Relaxed structures from a DFT study of MoSi2 (I4/mmm); C11b structure, in tension along [110]

They can include metastable forms, forms that only their symmetry keeps from distorting, and reference structures, such as a clean host or a free molecule. Many lattices were held, and may come from another functional.

The crystal (MoSi2), relaxed in r2SCAN with its tensile strain held at 1% and its other strains free:
{"group": "Fmmm", "cell": {"a": 4.524, "b": 4.574, "c": 7.806}, "sites": [["Mo", "4a", 0, 0, 0], ["Si", "8i", 0, 0, 0.3354]]}

The crystal (MoSi2), relaxed in r2SCAN with its tensile strain held at 2.5% and its other strains free:
{"group": "Fmmm", "cell": {"a": 4.517, "b": 4.642, "c": 7.791}, "sites": [["Mo", "4a", 0, 0, 0], ["Si", "8i", 0, 0, 0.3355]]}

The crystal (MoSi2), relaxed in r2SCAN with its tensile strain held at 5% and its other strains free:
{"group": "Fmmm", "cell": {"a": 4.506, "b": 4.755, "c": 7.771}, "sites": [["Mo", "4a", 0, 0, 0], ["Si", "8i", 0, 0, 0.3355]]}

The crystal (MoSi2), relaxed in r2SCAN with its tensile strain held at 7.5% and its other strains free:
{"group": "Fmmm", "cell": {"a": 4.497, "b": 4.868, "c": 7.755}, "sites": [["Mo", "4a", 0, 0, 0], ["Si", "8i", 0, 0, 0.3355]]}

The crystal (MoSi2), relaxed in r2SCAN with its tensile strain held at 10% and its other strains free:
{"group": "Fmmm", "cell": {"a": 4.485, "b": 4.981, "c": 7.741}, "sites": [["Mo", "4a", 0, 0, 0], ["Si", "8i", 0, 0, 0.3355]]}

The crystal (MoSi2), relaxed in r2SCAN with its tensile strain held at 12.5% and its other strains free:
{"group": "Fmmm", "cell": {"a": 4.477, "b": 5.094, "c": 7.728}, "sites": [["Mo", "4a", 0, 0, 0], ["Si", "8i", 0, 0, 0.3354]]}

The crystal (MoSi2), relaxed in r2SCAN with its tensile strain held at 15% and its other strains free:
{"group": "Fmmm", "cell": {"a": 4.465, "b": 5.208, "c": 7.722}, "sites": [["Mo", "4a", 0, 0, 0], ["Si", "8i", 0, 0, 0.3354]]}

The crystal (MoSi2), relaxed in r2SCAN with its tensile strain held at 17.5% and its other strains free:
{"group": "Fmmm", "cell": {"a": 4.458, "b": 5.321, "c": 7.716}, "sites": [["Mo", "4a", 0, 0, 0], ["Si", "8i", 0, 0, 0.3353]]}

The crystal (MoSi2), relaxed in r2SCAN with its tensile strain held at 20% and its other strains free:
{"group": "Fmmm", "cell": {"a": 4.444, "b": 5.434, "c": 7.711}, "sites": [["Mo", "4a", 0, 0, 0], ["Si", "8i", 0, 0, 0.3352]]}

The crystal (MoSi2), relaxed in r2SCAN with its tensile strain held at 25% and its other strains free:
{"group": "Fmmm", "cell": {"a": 4.421, "b": 5.66, "c": 7.699}, "sites": [["Mo", "4a", 0, 0, 0], ["Si", "8i", 0, 0, 0.3349]]}

The crystal (MoSi2), relaxed in r2SCAN with its tensile strain held at 27.5% and its other strains free:
{"group": "Fmmm", "cell": {"a": 4.412, "b": 5.774, "c": 7.694}, "sites": [["Mo", "4a", 0, 0, 0], ["Si", "8i", 0, 0, 0.3346]]}

The crystal (MoSi2), relaxed in r2SCAN with its tensile strain held at 22.5% and its other strains free:
{"group": "Fmmm", "cell": {"a": 4.436, "b": 5.547, "c": 7.703}, "sites": [["Mo", "4a", 0, 0, 0], ["Si", "8i", 0, 0, 0.335]]}

The crystal (MoSi2), relaxed in PBEsol with its tensile strain held at 1% and its other strains free:
{"group": "Fmmm", "cell": {"a": 4.509, "b": 4.559, "c": 7.812}, "sites": [["Mo", "4a", 0, 0, 0], ["Si", "8i", 0, 0, 0.3352]]}

The crystal (MoSi2), relaxed in PBEsol with its tensile strain held at 2.5% and its other strains free:
{"group": "Fmmm", "cell": {"a": 4.502, "b": 4.627, "c": 7.795}, "sites": [["Mo", "4a", 0, 0, 0], ["Si", "8i", 0, 0, 0.3352]]}

The crystal (MoSi2), relaxed in PBEsol with its tensile strain held at 5% and its other strains free:
{"group": "Fmmm", "cell": {"a": 4.49, "b": 4.74, "c": 7.774}, "sites": [["Mo", "4a", 0, 0, 0], ["Si", "8i", 0, 0, 0.3352]]}

The crystal (MoSi2), relaxed in PBEsol with its tensile strain held at 7.5% and its other strains free:
{"group": "Fmmm", "cell": {"a": 4.48, "b": 4.852, "c": 7.757}, "sites": [["Mo", "4a", 0, 0, 0], ["Si", "8i", 0, 0, 0.3352]]}

The crystal (MoSi2), relaxed in PBEsol with its tensile strain held at 10% and its other strains free:
{"group": "Fmmm", "cell": {"a": 4.468, "b": 4.965, "c": 7.743}, "sites": [["Mo", "4a", 0, 0, 0], ["Si", "8i", 0, 0, 0.3351]]}

The crystal (MoSi2), relaxed in PBEsol with its tensile strain held at 12.5% and its other strains free:
{"group": "Fmmm", "cell": {"a": 4.459, "b": 5.078, "c": 7.73}, "sites": [["Mo", "4a", 0, 0, 0], ["Si", "8i", 0, 0, 0.335]]}

The crystal (MoSi2), relaxed in PBEsol with its tensile strain held at 15% and its other strains free:
{"group": "Fmmm", "cell": {"a": 4.446, "b": 5.191, "c": 7.725}, "sites": [["Mo", "4a", 0, 0, 0], ["Si", "8i", 0, 0, 0.335]]}

The crystal (MoSi2), relaxed in PBEsol with its tensile strain held at 17.5% and its other strains free:
{"group": "Fmmm", "cell": {"a": 4.439, "b": 5.304, "c": 7.718}, "sites": [["Mo", "4a", 0, 0, 0], ["Si", "8i", 0, 0, 0.3348]]}

The crystal (MoSi2), relaxed in PBEsol with its tensile strain held at 20% and its other strains free:
{"group": "Fmmm", "cell": {"a": 4.424, "b": 5.417, "c": 7.713}, "sites": [["Mo", "4a", 0, 0, 0], ["Si", "8i", 0, 0, 0.3347]]}

The crystal (MoSi2), relaxed in PBEsol with its tensile strain held at 25% and its other strains free:
{"group": "Fmmm", "cell": {"a": 4.399, "b": 5.642, "c": 7.705}, "sites": [["Mo", "4a", 0, 0, 0], ["Si", "8i", 0, 0, 0.3342]]}

The crystal (MoSi2), relaxed in PBEsol with its tensile strain held at 27.5% and its other strains free:
{"group": "Fmmm", "cell": {"a": 4.391, "b": 5.755, "c": 7.702}, "sites": [["Mo", "4a", 0, 0, 0], ["Si", "8i", 0, 0, 0.334]]}

The crystal (MoSi2), relaxed in PBEsol with its tensile strain held at 22.5% and its other strains free:
{"group": "Fmmm", "cell": {"a": 4.414, "b": 5.53, "c": 7.708}, "sites": [["Mo", "4a", 0, 0, 0], ["Si", "8i", 0, 0, 0.3344]]}

The crystal (MoSi2), relaxed in RPBE with its tensile strain held at 1% and its other strains free:
{"group": "Fmmm", "cell": {"a": 4.562, "b": 4.613, "c": 7.888}, "sites": [["Mo", "4a", 0, 0, 0], ["Si", "8i", 0, 0, 0.3351]]}

The crystal (MoSi2), relaxed in RPBE with its tensile strain held at 2.5% and its other strains free:
{"group": "Fmmm", "cell": {"a": 4.555, "b": 4.681, "c": 7.872}, "sites": [["Mo", "4a", 0, 0, 0], ["Si", "8i", 0, 0, 0.3352]]}

The crystal (MoSi2), relaxed in RPBE with its tensile strain held at 5% and its other strains free:
{"group": "Fmmm", "cell": {"a": 4.543, "b": 4.796, "c": 7.852}, "sites": [["Mo", "4a", 0, 0, 0], ["Si", "8i", 0, 0, 0.3352]]}

The crystal (MoSi2), relaxed in RPBE with its tensile strain held at 7.5% and its other strains free:
{"group": "Fmmm", "cell": {"a": 4.533, "b": 4.91, "c": 7.836}, "sites": [["Mo", "4a", 0, 0, 0], ["Si", "8i", 0, 0, 0.3352]]}

The crystal (MoSi2), relaxed in RPBE with its tensile strain held at 10% and its other strains free:
{"group": "Fmmm", "cell": {"a": 4.521, "b": 5.024, "c": 7.821}, "sites": [["Mo", "4a", 0, 0, 0], ["Si", "8i", 0, 0, 0.3351]]}

The crystal (MoSi2), relaxed in RPBE with its tensile strain held at 12.5% and its other strains free:
{"group": "Fmmm", "cell": {"a": 4.51, "b": 5.138, "c": 7.81}, "sites": [["Mo", "4a", 0, 0, 0], ["Si", "8i", 0, 0, 0.3351]]}

The crystal (MoSi2), relaxed in RPBE with its tensile strain held at 15% and its other strains free:
{"group": "Fmmm", "cell": {"a": 4.5, "b": 5.252, "c": 7.804}, "sites": [["Mo", "4a", 0, 0, 0], ["Si", "8i", 0, 0, 0.335]]}

The crystal (MoSi2), relaxed in RPBE with its tensile strain held at 17.5% and its other strains free:
{"group": "Fmmm", "cell": {"a": 4.49, "b": 5.366, "c": 7.799}, "sites": [["Mo", "4a", 0, 0, 0], ["Si", "8i", 0, 0, 0.3349]]}

The crystal (MoSi2), relaxed in RPBE with its tensile strain held at 20% and its other strains free:
{"group": "Fmmm", "cell": {"a": 4.48, "b": 5.481, "c": 7.793}, "sites": [["Mo", "4a", 0, 0, 0], ["Si", "8i", 0, 0, 0.3348]]}

The crystal (MoSi2), relaxed in RPBE with its tensile strain held at 25% and its other strains free:
{"group": "Fmmm", "cell": {"a": 4.458, "b": 5.709, "c": 7.785}, "sites": [["Mo", "4a", 0, 0, 0], ["Si", "8i", 0, 0, 0.3344]]}

The crystal (MoSi2), relaxed in RPBE with its tensile strain held at 27.5% and its other strains free:
{"group": "Fmmm", "cell": {"a": 4.446, "b": 5.823, "c": 7.783}, "sites": [["Mo", "4a", 0, 0, 0], ["Si", "8i", 0, 0, 0.3341]]}

The crystal (MoSi2), relaxed in RPBE with its tensile strain held at 22.5% and its other strains free:
{"group": "Fmmm", "cell": {"a": 4.469, "b": 5.595, "c": 7.788}, "sites": [["Mo", "4a", 0, 0, 0], ["Si", "8i", 0, 0, 0.3346]]}
